Relaxed structures from a DFT study of these cases:
- O in place of one Si atom in the top plane of the Si-terminated TaSi2(10-12) surface
- O in place of one Si atom 0.4 Å below the Si-terminated TaSi2(10-12) surface
- O in place of one Si atom 1.9 Å below the Si-terminated TaSi2(10-12) surface
- O in place of one Si atom 4.2 Å below the Si-terminated TaSi2(10-12) surface

They can include metastable forms, forms that only their symmetry keeps from distorting, and reference structures, such as a clean host or a free molecule. Many lattices were held, and may come from another functional. Learned potentials proposed many of the starting structures, and made any amorphous part.

A slab (1 O, 51 Si and 24 Ta atoms), relaxed in rev-vdW-DF2 with the first 24 atoms held:
76
Lattice="9.6002 0 0 0 10.607 0 0 0 23.9" pbc="T T F"
Si 1.147 6.573 5.538
Si 5.947 6.573 5.538
Si 3.547 10.157 5.5
Si 8.347 10.157 5.5
Si 2.4 2.47 5.988
Si 7.2 2.47 5.988
Si 3.654 5.536 6.361
Si 8.454 5.536 6.361
Ta 1.2 9.047 6.38
Ta 6 9.047 6.38
Ta 0 1.433 6.81
Ta 4.8 1.433 6.81
Ta 1.2 4.425 7.24
Ta 6 4.425 7.24
Si 3.654 7.937 7.259
Si 8.454 7.937 7.259
Si 2.4 0.395 7.632
Si 7.2 0.395 7.632
Si 3.547 3.315 8.12
Si 8.347 3.315 8.12
Si 1.147 6.899 8.082
Si 5.947 6.899 8.082
Si 0 9.819 8.569
Si 4.8 9.819 8.569
Si 1.253 2.264 8.924
Si 6.057 2.264 8.924
Ta 3.59 5.789 8.985
Ta 8.39 5.787 8.973
Ta 2.391 8.769 9.415
Ta 7.189 8.769 9.418
Ta 3.596 1.163 9.835
Ta 8.402 1.162 9.831
Si 1.248 4.672 9.822
Si 6.039 4.678 9.824
Si 4.792 7.746 10.222
Si 9.596 7.75 10.227
Si 1.135 0.05 10.712
Si 5.933 0.055 10.71
Si 3.551 3.648 10.701
Si 8.349 3.647 10.678
Si 7.183 6.576 11.14
Si 2.38 6.578 11.164
Ta 1.207 2.541 11.531
Ta 5.996 2.537 11.544
Si 3.651 9.63 11.567
Si 8.461 9.64 11.556
Ta 0.004 5.547 11.958
Ta 4.799 5.567 11.971
Si 8.482 1.456 12.438
Ta 1.184 8.506 12.439
Ta 5.981 8.519 12.409
Si 3.622 1.447 12.461
Si 2.379 4.514 12.815
Si 7.183 4.512 12.766
Si 1.189 0.387 13.289
Si 5.959 0.37 13.285
Si 3.519 7.411 13.328
Si 8.325 7.415 13.278
Si 4.846 3.274 13.753
Si 9.595 3.309 13.765
Ta 8.351 9.899 14.127
Si 1.194 6.392 14.248
Ta 3.577 9.882 14.152
Si 6.027 6.442 14.274
Ta 7.194 2.295 14.479
Ta 2.392 2.432 14.632
Ta 8.388 5.283 14.86
Ta 3.602 5.145 14.985
Si 6.003 8.97 15.065
Si 1.176 9.085 15.092
Si 0.165 1.132 15.387
Si 4.973 1.123 15.376
Si 6.077 4.387 15.699
Si 4.026 7.63 15.725
Si 8.807 7.692 15.664
O 2.684 3.739 16.031

A slab (1 O, 51 Si and 24 Ta atoms), relaxed in rev-vdW-DF2 with the first 24 atoms held:
76
Lattice="9.6002 0 0 0 10.607 0 0 0 23.9" pbc="T T F"
Si 1.147 6.573 5.538
Si 5.947 6.573 5.538
Si 3.547 10.157 5.5
Si 8.347 10.157 5.5
Si 2.4 2.47 5.988
Si 7.2 2.47 5.988
Si 3.654 5.536 6.361
Si 8.454 5.536 6.361
Ta 1.2 9.047 6.38
Ta 6 9.047 6.38
Ta 0 1.433 6.81
Ta 4.8 1.433 6.81
Ta 1.2 4.425 7.24
Ta 6 4.425 7.24
Si 3.654 7.937 7.259
Si 8.454 7.937 7.259
Si 2.4 0.395 7.632
Si 7.2 0.395 7.632
Si 3.547 3.315 8.12
Si 8.347 3.315 8.12
Si 1.147 6.899 8.082
Si 5.947 6.899 8.082
Si 0 9.819 8.569
Si 4.8 9.819 8.569
Si 1.253 2.26 8.929
Si 6.054 2.264 8.925
Ta 3.584 5.793 8.977
Ta 8.384 5.789 8.972
Ta 2.384 8.767 9.413
Ta 7.193 8.772 9.41
Ta 3.598 1.163 9.819
Si 1.242 4.664 9.827
Si 6.041 4.674 9.823
Ta 8.399 1.162 9.85
Si 4.796 7.751 10.214
Si 9.587 7.751 10.209
Si 1.134 0.053 10.749
Si 5.941 0.053 10.713
Si 3.549 3.654 10.685
Si 8.339 3.659 10.687
Si 2.372 6.567 11.146
Si 7.186 6.563 11.156
Ta 1.2 2.547 11.547
Ta 6 2.541 11.536
Si 3.645 9.636 11.54
Si 8.436 9.617 11.588
Ta 0.007 5.543 11.993
Ta 4.809 5.567 11.967
Si 3.647 1.433 12.409
Si 8.443 1.444 12.438
Ta 1.189 8.515 12.385
Ta 5.98 8.523 12.405
Si 2.39 4.522 12.778
Si 7.179 4.524 12.778
Si 3.538 7.42 13.245
Si 5.892 0.38 13.28
Si 8.348 7.428 13.276
Si 1.139 0.34 13.484
Si 0.016 3.295 13.775
Si 4.798 3.287 13.774
Ta 3.55 9.87 14.114
Ta 8.322 9.971 14.249
Si 1.181 6.412 14.315
Si 5.991 6.396 14.285
Ta 2.447 2.34 14.444
Ta 7.2 2.213 14.565
Ta 3.603 5.248 14.91
Ta 8.389 5.242 14.917
Si 5.949 8.797 15.035
Si 1.195 8.878 15.031
Si 4.749 1.309 15.329
O 8.148 0.835 15.557
Si 1.177 4.336 15.71
Si 5.96 4.313 15.716
Si 3.764 7.677 15.669
Si 8.623 7.7 15.691

A slab (1 O, 51 Si and 24 Ta atoms), relaxed in rev-vdW-DF2 with the first 24 atoms held:
76
Lattice="9.6002 0 0 0 10.607 0 0 0 23.9" pbc="T T F"
Si 1.147 6.573 5.538
Si 5.947 6.573 5.538
Si 3.547 10.157 5.5
Si 8.347 10.157 5.5
Si 2.4 2.47 5.988
Si 7.2 2.47 5.988
Si 3.654 5.536 6.361
Si 8.454 5.536 6.361
Ta 1.2 9.047 6.38
Ta 6 9.047 6.38
Ta 0 1.433 6.81
Ta 4.8 1.433 6.81
Ta 1.2 4.425 7.24
Ta 6 4.425 7.24
Si 3.654 7.937 7.259
Si 8.454 7.937 7.259
Si 2.4 0.395 7.632
Si 7.2 0.395 7.632
Si 3.547 3.315 8.12
Si 8.347 3.315 8.12
Si 1.147 6.899 8.082
Si 5.947 6.899 8.082
Si 0 9.819 8.569
Si 4.8 9.819 8.569
Si 1.238 2.26 8.945
Si 6.047 2.267 8.921
Ta 3.596 5.787 8.973
Ta 8.396 5.783 8.974
Ta 2.388 8.773 9.417
Ta 7.192 8.775 9.412
Ta 3.594 1.166 9.823
Ta 8.385 1.151 9.823
Si 1.247 4.673 9.828
Si 6.05 4.666 9.824
Si 4.793 7.75 10.215
Si 9.589 7.751 10.221
Si 1.13 0.067 10.723
Si 5.936 0.051 10.709
Si 8.394 3.631 10.712
Si 3.529 3.659 10.7
Si 2.388 6.569 11.155
Si 7.186 6.558 11.151
Ta 5.997 2.539 11.523
Si 3.656 9.647 11.541
Ta 1.213 2.523 11.559
Si 8.443 9.664 11.586
Ta 0 5.595 11.952
Ta 4.803 5.557 11.972
Si 3.663 1.437 12.41
Si 8.459 1.474 12.415
Ta 1.198 8.533 12.405
Ta 5.996 8.504 12.408
Si 7.265 4.467 12.763
Si 2.272 4.473 12.862
Si 5.961 0.319 13.322
Si 1.16 0.415 13.34
Si 3.543 7.434 13.256
Si 8.349 7.444 13.266
Si 4.79 3.314 13.752
Ta 3.543 9.885 14.109
Si 6.087 6.417 14.23
Ta 8.395 9.908 14.186
Si 1.195 6.463 14.25
Ta 2.454 2.309 14.5
Ta 7.138 2.317 14.453
Ta 8.508 5.004 14.909
Ta 3.696 5.329 14.879
Si 1.19 8.934 15.065
Si 6.029 8.899 15.068
Si 4.83 1.299 15.281
Si 0.101 1.395 15.38
O 8.757 2.913 15.455
Si 1.422 4.447 15.608
Si 5.962 4.435 15.707
Si 8.774 7.54 15.682
Si 3.889 7.751 15.659

A slab (1 O, 51 Si and 24 Ta atoms), relaxed in rev-vdW-DF2 with the first 24 atoms held:
76
Lattice="9.6002 0 0 0 10.607 0 0 0 23.9" pbc="T T F"
Si 1.147 6.573 5.538
Si 5.947 6.573 5.538
Si 3.547 10.157 5.5
Si 8.347 10.157 5.5
Si 2.4 2.47 5.988
Si 7.2 2.47 5.988
Si 3.654 5.536 6.361
Si 8.454 5.536 6.361
Ta 1.2 9.047 6.38
Ta 6 9.047 6.38
Ta 0 1.433 6.81
Ta 4.8 1.433 6.81
Ta 1.2 4.425 7.24
Ta 6 4.425 7.24
Si 3.654 7.937 7.259
Si 8.454 7.937 7.259
Si 2.4 0.395 7.632
Si 7.2 0.395 7.632
Si 3.547 3.315 8.12
Si 8.347 3.315 8.12
Si 1.147 6.899 8.082
Si 5.947 6.899 8.082
Si 0 9.819 8.569
Si 4.8 9.819 8.569
Si 1.246 2.256 8.935
Si 6.052 2.26 8.934
Ta 3.593 5.788 8.972
Ta 8.395 5.761 8.951
Ta 2.392 8.785 9.406
Ta 7.179 8.764 9.362
Ta 3.59 1.154 9.833
Ta 8.383 1.181 9.818
Si 1.246 4.666 9.815
Si 6.04 4.669 9.822
Si 4.78 7.776 10.212
Si 9.577 7.751 10.157
Si 1.063 0.044 10.722
Si 6.056 0.053 10.739
Si 8.342 3.644 10.701
Si 3.542 3.66 10.686
Si 2.362 6.598 11.137
Si 7.166 6.584 11.085
Ta 1.222 2.559 11.549
Ta 5.986 2.564 11.55
Si 3.648 9.645 11.544
Ta 9.596 5.565 11.943
Ta 4.783 5.583 11.957
Si 3.659 1.443 12.418
Si 8.438 1.411 12.426
Ta 1.099 8.522 12.382
Ta 6.02 8.528 12.384
O 8.43 8.887 12.567
Si 2.374 4.539 12.769
Si 7.164 4.527 12.783
Si 5.958 0.398 13.333
Si 8.192 7.248 13.271
Si 3.485 7.428 13.263
Si 1.144 0.371 13.371
Si 4.774 3.302 13.793
Si 9.567 3.294 13.75
Ta 3.558 9.883 14.114
Si 1.163 6.457 14.287
Si 5.939 6.464 14.315
Ta 8.358 9.942 14.272
Ta 2.371 2.344 14.452
Ta 7.169 2.367 14.498
Ta 3.57 5.284 14.912
Ta 8.374 5.242 14.95
Si 1.187 8.91 15.04
Si 5.971 8.948 15.046
Si 4.837 1.293 15.329
Si 0.046 1.382 15.377
Si 1.163 4.369 15.674
Si 5.933 4.377 15.706
Si 3.878 7.718 15.674
Si 8.665 7.71 15.662

A slab (1 O, 51 Si and 24 Ta atoms), relaxed in rev-vdW-DF2 with the first 24 atoms held:
76
Lattice="9.6002 0 0 0 10.607 0 0 0 23.9" pbc="T T F"
Si 1.147 6.573 5.538
Si 5.947 6.573 5.538
Si 3.547 10.157 5.5
Si 8.347 10.157 5.5
Si 2.4 2.47 5.988
Si 7.2 2.47 5.988
Si 3.654 5.536 6.361
Si 8.454 5.536 6.361
Ta 1.2 9.047 6.38
Ta 6 9.047 6.38
Ta 0 1.433 6.81
Ta 4.8 1.433 6.81
Ta 1.2 4.425 7.24
Ta 6 4.425 7.24
Si 3.654 7.937 7.259
Si 8.454 7.937 7.259
Si 2.4 0.395 7.632
Si 7.2 0.395 7.632
Si 3.547 3.315 8.12
Si 8.347 3.315 8.12
Si 1.147 6.899 8.082
Si 5.947 6.899 8.082
Si 0 9.819 8.569
Si 4.8 9.819 8.569
Si 1.23 2.263 8.942
Si 6.047 2.259 8.945
Ta 3.596 5.794 8.968
Ta 8.386 5.795 8.959
Ta 7.191 8.747 9.325
Ta 2.406 8.794 9.393
Ta 3.55 1.175 9.816
Si 1.242 4.683 9.827
Si 6.049 4.689 9.827
Ta 8.366 1.16 9.885
Si 4.784 7.781 10.214
Si 9.576 7.813 10.236
Si 1.064 0.032 10.749
Si 3.545 3.678 10.7
Si 8.352 3.67 10.698
Si 5.796 0.159 10.834
O 7.378 9.987 10.945
Si 2.378 6.591 11.129
Si 7.201 6.6 11.147
Ta 1.213 2.563 11.553
Ta 6.001 2.602 11.579
Si 3.623 9.658 11.557
Ta 0.003 5.59 11.979
Ta 4.806 5.606 11.97
Si 3.645 1.48 12.416
Ta 1.219 8.525 12.403
Ta 6.014 8.604 12.376
Si 8.46 1.455 12.51
Si 2.38 4.554 12.786
Si 7.179 4.58 12.789
Si 8.399 7.619 13.138
Si 3.511 7.456 13.274
Si 1.115 0.341 13.359
Si 5.988 0.413 13.414
Si 4.781 3.333 13.817
Si 9.578 3.337 13.774
Ta 3.547 9.933 14.13
Si 1.181 6.488 14.295
Si 5.981 6.499 14.277
Ta 8.346 9.971 14.253
Ta 2.368 2.339 14.458
Ta 7.174 2.416 14.539
Ta 3.594 5.315 14.92
Ta 8.397 5.322 14.894
Si 1.196 8.935 15.047
Si 5.969 8.916 15.038
Si 4.833 1.33 15.34
Si 0.031 1.369 15.346
Si 8.558 7.742 15.616
Si 1.176 4.402 15.681
Si 5.966 4.449 15.716
Si 3.873 7.739 15.684
